Relaxed structures from a DFT study of B2H6 adsorbed on bare AlN(10-10)

They can include metastable forms and reference structures, such as a clean host or a free molecule. Learned potentials proposed many of the starting structures, and made any amorphous part.

A slab (Al48B2H6N48), relaxed in r2SCAN+rVV10 with the first 48 atoms held:
104
Lattice="10.556 0 0 -4.6852 8.7729 0 0 0 30" pbc="T T F"
N 8.3 0.931 5.001
N 0.482 2.393 5
N 3.22 3.856 5
N 5.958 5.318 5
N -1.861 6.78 5
N 0.877 8.242 5
Al 1.306 0.851 5.201
Al 4.044 2.313 5.201
Al 6.782 3.775 5.202
Al -1.037 5.237 5.201
Al 1.701 6.699 5.201
Al 4.439 8.161 5.201
Al 6.656 0.716 5.763
N 3.024 0.928 5.84
Al -1.162 2.178 5.763
N 5.762 2.39 5.841
Al 1.576 3.64 5.763
N -2.057 3.853 5.841
Al 4.313 5.102 5.763
N 0.681 5.315 5.84
Al -3.505 6.564 5.763
N 3.419 6.777 5.84
Al -0.767 8.026 5.763
N -4.399 8.239 5.84
N 6.92 0.221 7.64
N -0.898 1.683 7.64
N 1.84 3.146 7.64
N 4.577 4.608 7.64
N -3.241 6.07 7.64
N -0.503 7.532 7.64
Al -0.009 0.019 7.68
Al 2.728 1.482 7.68
Al 5.466 2.944 7.681
Al -2.352 4.406 7.681
Al 0.386 5.868 7.68
Al 3.123 7.33 7.68
Al 5.277 0.003 8.512
N 1.644 0.218 8.535
Al 8.015 1.465 8.512
N 4.381 1.681 8.535
Al 0.197 2.927 8.512
N 7.119 3.143 8.536
Al 2.934 4.389 8.512
N -0.699 4.605 8.535
Al 5.673 5.851 8.512
N 2.038 6.067 8.535
Al -2.146 7.314 8.512
N 4.777 7.529 8.535
Al 1.37 0.734 10.343
N 8.289 0.948 10.322
Al 4.105 2.196 10.348
N 0.474 2.412 10.322
Al 6.842 3.66 10.346
N 3.212 3.876 10.325
Al -0.975 5.124 10.345
N 5.948 5.336 10.32
Al 1.764 6.583 10.348
N -1.871 6.798 10.32
Al 4.5 8.043 10.343
N 0.865 8.259 10.325
Al 6.636 0.75 11.175
N 3.009 0.951 11.223
Al -1.182 2.214 11.169
N 5.748 2.414 11.221
Al 1.558 3.675 11.175
N -2.069 3.876 11.214
Al 4.301 5.139 11.184
N 0.669 5.339 11.22
Al -3.522 6.597 11.183
N 3.408 6.802 11.222
Al -0.79 8.057 11.183
N -4.412 8.264 11.209
N 6.934 0.198 13.016
N -0.886 1.661 13.007
N 1.851 3.12 13.017
N 4.591 4.588 13.022
N -3.232 6.052 12.998
N -0.493 7.51 13.022
Al 2.741 1.442 13.099
Al 5.48 2.912 13.097
Al -2.339 4.381 13.085
Al 0.405 5.838 13.097
Al 3.149 7.297 13.098
Al -4.676 8.758 13.064
Al 7.952 1.588 13.643
Al 0.13 3.049 13.643
Al 5.215 0.12 13.651
Al 2.872 4.506 13.651
Al 5.627 5.949 13.705
Al -2.201 7.404 13.704
N 1.643 0.192 13.86
N 4.388 1.661 13.865
N 7.129 3.129 13.859
N -0.693 4.59 13.859
N 2.051 6.051 13.864
N 4.798 7.516 13.86
H 6.068 5.474 15.553
H -2.051 6.777 15.554
H -4.043 7.57 15.645
B 6.122 6.467 16.257
B -2.907 7.284 16.256
H -3.346 6.268 16.992
H 5.216 6.722 16.971
H -2.616 8.179 16.97

A slab (Al48B2H6N48), relaxed in r2SCAN+rVV10 with the first 48 atoms held:
104
Lattice="10.556 0 0 -4.6852 8.7729 0 0 0 30" pbc="T T F"
N 8.3 0.931 5.001
N 0.482 2.393 5
N 3.22 3.856 5
N 5.958 5.318 5
N -1.861 6.78 5
N 0.877 8.242 5
Al 1.306 0.851 5.201
Al 4.044 2.313 5.201
Al 6.782 3.775 5.202
Al -1.037 5.237 5.201
Al 1.701 6.699 5.201
Al 4.439 8.161 5.201
Al 6.656 0.716 5.763
N 3.024 0.928 5.84
Al -1.162 2.178 5.763
N 5.762 2.39 5.841
Al 1.576 3.64 5.763
N -2.057 3.853 5.841
Al 4.313 5.102 5.763
N 0.681 5.315 5.84
Al -3.505 6.564 5.763
N 3.419 6.777 5.84
Al -0.767 8.026 5.763
N -4.399 8.239 5.84
N 6.92 0.221 7.64
N -0.898 1.683 7.64
N 1.84 3.146 7.64
N 4.577 4.608 7.64
N -3.241 6.07 7.64
N -0.503 7.532 7.64
Al -0.009 0.019 7.68
Al 2.728 1.482 7.68
Al 5.466 2.944 7.681
Al -2.352 4.406 7.681
Al 0.386 5.868 7.68
Al 3.123 7.33 7.68
Al 5.277 0.003 8.512
N 1.644 0.218 8.535
Al 8.015 1.465 8.512
N 4.381 1.681 8.535
Al 0.197 2.927 8.512
N 7.119 3.143 8.536
Al 2.934 4.389 8.512
N -0.699 4.605 8.535
Al 5.673 5.851 8.512
N 2.038 6.067 8.535
Al -2.146 7.314 8.512
N 4.777 7.529 8.535
Al 1.365 0.74 10.331
N 8.293 0.95 10.322
Al 4.108 2.196 10.339
N 0.472 2.414 10.321
Al 6.844 3.665 10.345
N 3.203 3.871 10.33
Al -0.975 5.124 10.344
N 5.949 5.342 10.328
N -1.868 6.796 10.315
Al 4.501 8.043 10.341
N 0.858 8.259 10.332
Al 1.761 6.584 10.35
Al 6.637 0.75 11.176
N 3.007 0.94 11.203
Al -1.182 2.227 11.178
N 5.75 2.416 11.209
Al 1.541 3.68 11.192
N -2.072 3.886 11.216
Al 4.295 5.136 11.179
N 0.662 5.345 11.224
Al -3.502 6.593 11.194
N 3.409 6.801 11.217
Al -0.795 8.037 11.203
N -4.398 8.262 11.209
N 6.938 0.192 13.015
Al 2.791 1.483 13.011
N 9.664 1.66 12.994
N 1.843 3.116 13.027
N 4.589 4.584 13.022
N -3.21 6.076 13.021
N -0.532 7.501 13.048
Al 5.833 8.755 13.022
Al 5.492 2.911 13.085
Al -2.322 4.381 13.097
Al 0.39 5.824 13.11
Al 3.146 7.292 13.095
Al 5.22 0.095 13.65
Al 7.951 1.586 13.648
Al 2.867 4.504 13.663
Al 5.628 5.962 13.656
N 1.637 0.252 13.838
N 4.405 1.645 13.818
Al 0.137 2.995 13.764
N 7.131 3.131 13.848
N 4.801 7.51 13.849
N -0.683 4.563 13.877
N 2.046 6.051 13.855
Al -2.19 7.367 13.894
B 1.506 0.861 15.212
H 0.424 1.49 15.398
H -3.251 6.834 15.545
H 2.417 1.512 15.647
H -1.514 7.884 15.676
B -2.61 7.656 16.188
H -3.405 8.683 16.199
H -2.472 7.332 17.326

A slab (Al48B2H6N48), relaxed in r2SCAN+rVV10 with the first 48 atoms held:
104
Lattice="10.556 0 0 -4.6852 8.7729 0 0 0 30" pbc="T T F"
N 8.3 0.931 5.001
N 0.482 2.393 5
N 3.22 3.856 5
N 5.958 5.318 5
N -1.861 6.78 5
N 0.877 8.242 5
Al 1.306 0.851 5.201
Al 4.044 2.313 5.201
Al 6.782 3.775 5.202
Al -1.037 5.237 5.201
Al 1.701 6.699 5.201
Al 4.439 8.161 5.201
Al 6.656 0.716 5.763
N 3.024 0.928 5.84
Al -1.162 2.178 5.763
N 5.762 2.39 5.841
Al 1.576 3.64 5.763
N -2.057 3.853 5.841
Al 4.313 5.102 5.763
N 0.681 5.315 5.84
Al -3.505 6.564 5.763
N 3.419 6.777 5.84
Al -0.767 8.026 5.763
N -4.399 8.239 5.84
N 6.92 0.221 7.64
N -0.898 1.683 7.64
N 1.84 3.146 7.64
N 4.577 4.608 7.64
N -3.241 6.07 7.64
N -0.503 7.532 7.64
Al -0.009 0.019 7.68
Al 2.728 1.482 7.68
Al 5.466 2.944 7.681
Al -2.352 4.406 7.681
Al 0.386 5.868 7.68
Al 3.123 7.33 7.68
Al 5.277 0.003 8.512
N 1.644 0.218 8.535
Al 8.015 1.465 8.512
N 4.381 1.681 8.535
Al 0.197 2.927 8.512
N 7.119 3.143 8.536
Al 2.934 4.389 8.512
N -0.699 4.605 8.535
Al 5.673 5.851 8.512
N 2.038 6.067 8.535
Al -2.146 7.314 8.512
N 4.777 7.529 8.535
Al 1.365 0.74 10.331
N 8.297 0.954 10.33
Al 4.107 2.195 10.341
N 0.471 2.413 10.321
N 3.208 3.872 10.322
Al -0.977 5.123 10.344
N 5.954 5.342 10.332
Al 1.758 6.586 10.345
N -1.87 6.795 10.315
Al 4.5 8.043 10.338
N 0.861 8.262 10.328
Al 6.844 3.661 10.351
Al 6.638 0.75 11.179
N 3.005 0.94 11.209
Al -1.177 2.228 11.192
N 5.746 2.412 11.217
Al 1.546 3.684 11.178
N -2.072 3.885 11.225
Al 4.295 5.137 11.176
N 0.662 5.346 11.216
Al -3.498 6.593 11.203
N 3.404 6.801 11.209
Al -0.793 8.04 11.194
N -4.4 8.26 11.203
N 6.933 0.199 13.022
Al 2.775 1.484 13.022
N -0.875 1.664 13.027
N 1.856 3.128 12.994
N 4.591 4.576 13.015
N -3.199 6.076 13.049
N -0.525 7.51 13.021
Al 5.825 8.741 13.011
Al 5.485 2.904 13.096
Al -2.318 4.378 13.11
Al 0.389 5.83 13.097
Al 3.136 7.291 13.085
Al 2.87 4.509 13.648
Al 5.21 0.101 13.656
Al 7.957 1.585 13.663
Al 5.628 5.95 13.65
N 1.619 0.243 13.837
N 4.383 1.649 13.849
Al 0.174 3.014 13.763
N 2.042 6.051 13.848
N 4.792 7.489 13.817
N 7.129 3.128 13.855
N -0.674 4.568 13.877
Al -2.166 7.38 13.894
B 1.184 0.691 15.211
H 1.265 1.939 15.397
H -1.141 7.958 15.547
H 0.134 0.298 15.642
H -2.984 7.105 15.676
H 2.097 0.347 16.199
B -2.181 7.885 16.189
H -1.991 7.591 17.327

A slab (Al48B2H6N48), relaxed in r2SCAN+rVV10 with the first 48 atoms held:
104
Lattice="10.556 0 0 -4.6852 8.7729 0 0 0 30" pbc="T T F"
N 8.3 0.931 5.001
N 0.482 2.393 5
N 3.22 3.856 5
N 5.958 5.318 5
N -1.861 6.78 5
N 0.877 8.242 5
Al 1.306 0.851 5.201
Al 4.044 2.313 5.201
Al 6.782 3.775 5.202
Al -1.037 5.237 5.201
Al 1.701 6.699 5.201
Al 4.439 8.161 5.201
Al 6.656 0.716 5.763
N 3.024 0.928 5.84
Al -1.162 2.178 5.763
N 5.762 2.39 5.841
Al 1.576 3.64 5.763
N -2.057 3.853 5.841
Al 4.313 5.102 5.763
N 0.681 5.315 5.84
Al -3.505 6.564 5.763
N 3.419 6.777 5.84
Al -0.767 8.026 5.763
N -4.399 8.239 5.84
N 6.92 0.221 7.64
N -0.898 1.683 7.64
N 1.84 3.146 7.64
N 4.577 4.608 7.64
N -3.241 6.07 7.64
N -0.503 7.532 7.64
Al -0.009 0.019 7.68
Al 2.728 1.482 7.68
Al 5.466 2.944 7.681
Al -2.352 4.406 7.681
Al 0.386 5.868 7.68
Al 3.123 7.33 7.68
Al 5.277 0.003 8.512
N 1.644 0.218 8.535
Al 8.015 1.465 8.512
N 4.381 1.681 8.535
Al 0.197 2.927 8.512
N 7.119 3.143 8.536
Al 2.934 4.389 8.512
N -0.699 4.605 8.535
Al 5.673 5.851 8.512
N 2.038 6.067 8.535
Al -2.146 7.314 8.512
N 4.777 7.529 8.535
Al 1.365 0.74 10.331
N 8.297 0.954 10.33
Al 4.107 2.195 10.341
N 0.471 2.413 10.321
N 3.208 3.872 10.322
Al -0.977 5.123 10.344
N 5.954 5.342 10.332
Al 1.758 6.586 10.345
N -1.87 6.795 10.315
Al 4.5 8.043 10.338
N 0.861 8.263 10.328
Al 6.844 3.661 10.351
Al 6.638 0.75 11.179
N 3.004 0.94 11.21
Al -1.177 2.228 11.192
N 5.746 2.412 11.217
Al 1.546 3.684 11.178
N -2.072 3.885 11.224
Al 4.295 5.136 11.176
N 0.662 5.346 11.216
Al -3.498 6.593 11.203
N 3.404 6.801 11.209
Al -0.793 8.04 11.194
N -4.4 8.26 11.203
N 6.933 0.199 13.022
Al 2.775 1.483 13.023
N -0.875 1.664 13.027
N 1.856 3.128 12.994
N 4.592 4.576 13.015
N -3.199 6.076 13.048
N -0.526 7.51 13.021
Al 5.825 8.741 13.011
Al 5.485 2.903 13.096
Al -2.318 4.378 13.109
Al 0.389 5.83 13.096
Al 3.136 7.291 13.085
Al 2.869 4.51 13.648
Al 5.211 0.101 13.656
Al 7.958 1.585 13.663
Al 5.628 5.95 13.65
N 1.619 0.242 13.839
N 4.383 1.649 13.85
Al 0.174 3.015 13.763
N 2.042 6.051 13.848
N 4.792 7.489 13.817
N 7.129 3.127 13.855
N -0.674 4.569 13.876
Al -2.167 7.378 13.895
B 1.185 0.69 15.211
H 1.272 1.937 15.399
H -1.148 7.946 15.548
H 0.133 0.302 15.642
H -2.996 7.103 15.678
H 2.098 0.341 16.201
B -2.189 7.877 16.191
H -1.997 7.583 17.328
